Relaxed crystal structures

Al8SbAs7 (F-43m), relaxed in r2SCAN+rVV10:
{"group": "F-43m", "cell": {"a": 11.456}, "sites": [["Al", "16e", 0.13, 0.13, 0.13], ["Al", "16e", 0.6247, 0.6247, 0.6247], ["Sb", "4a", 0, 0, 0], ["As", "4b", 0.5, 0.5, 0.5], ["As", "24g", 0.5005, 0.25, 0.25]]}

Cu2Al2Se3S (C2), relaxed in r2SCAN+rVV10:
{"group": "C2", "cell": {"a": 12.145, "b": 5.498, "c": 5.493, "beta": 116.49}, "sites": [["Cu", "4c", 0.1179, 0, 0.852], ["Al", "4c", 0.1227, 0.4793, 0.3786], ["Se", "2a", 0, 0.7341, 0], ["Se", "4c", 0.2501, 0.734, 0.7512], ["S", "2b", 0, 0.2463, 0.5]]}

CuGaSe2 (I-42d), relaxed in r2SCAN+rVV10:
{"group": "I-42d", "cell": {"a": 5.582, "c": 11.051}, "sites": [["Cu", "4a", 0, 0, 0], ["Ga", "4b", 0, 0, 0.5], ["Se", "8d", 0.2457, 0.25, 0.125]]}

Ag2Al2Te3Se (C2), relaxed in r2SCAN+rVV10:
{"group": "C2", "cell": {"a": 13.175, "b": 6.289, "c": 6.218, "beta": 117.11}, "sites": [["Ag", "4c", 0.1188, 0, 0.8582], ["Al", "4c", 0.1205, 0.4774, 0.3822], ["Te", "2a", 0, 0.7102, 0], ["Te", "4c", 0.25, 0.7346, 0.7307], ["Se", "2b", 0, 0.27, 0.5]]}

AgAl3As2Te2 (P-4m2), relaxed in r2SCAN+rVV10:
{"group": "P-4m2", "cell": {"a": 4.123, "c": 12.369}, "sites": [["Ag", "1a", 0, 0, 0], ["Al", "1d", 0, 0, 0.5], ["Al", "2f", 0.5, 0.5, 0.2775], ["As", "2g", 0, 0.5, 0.3886], ["Te", "2g", 0, 0.5, 0.8522]]}

ZnAlON (Pmc21), relaxed in r2SCAN+rVV10:
{"group": "Pmc2_1", "cell": {"a": 3.14, "b": 5.501, "c": 5.074}, "sites": [["Zn", "2a", 0, 0.1507, 0], ["Al", "2b", 0.5, 0.3351, 0.4877], ["O", "2b", 0.5, 0.3604, 0.8464], ["N", "2a", 0, 0.1898, 0.3851]]}

ZnAlON (Pca21), relaxed in r2SCAN+rVV10:
{"group": "Pca2_1", "cell": {"a": 5.466, "b": 6.297, "c": 5.087}, "sites": [["Al", "4a", 0.0863, 0.1175, 0], ["Zn", "4a", 0.0761, 0.6395, -0.0002], ["N", "4a", 0.0963, 0.1102, 0.3671], ["O", "4a", 0.0668, 0.6384, 0.4012]]}

CdAl4As4S (R3m), relaxed in r2SCAN+rVV10:
{"group": "R3m", "cell": {"a": 4.017, "c": 49.53}, "sites": [["Cd", "3a", 0, 0, 0], ["Al", "3a", 0, 0, 0.1995], ["Al", "3a", 0, 0, 0.4012], ["Al", "3a", 0, 0, 0.5988], ["Al", "3a", 0, 0, 0.8002], ["As", "3a", 0, 0, 0.1498], ["As", "3a", 0, 0, 0.5491], ["As", "3a", 0, 0, 0.7505], ["As", "3a", 0, 0, 0.9481], ["S", "3a", 0, 0, 0.3554]]}
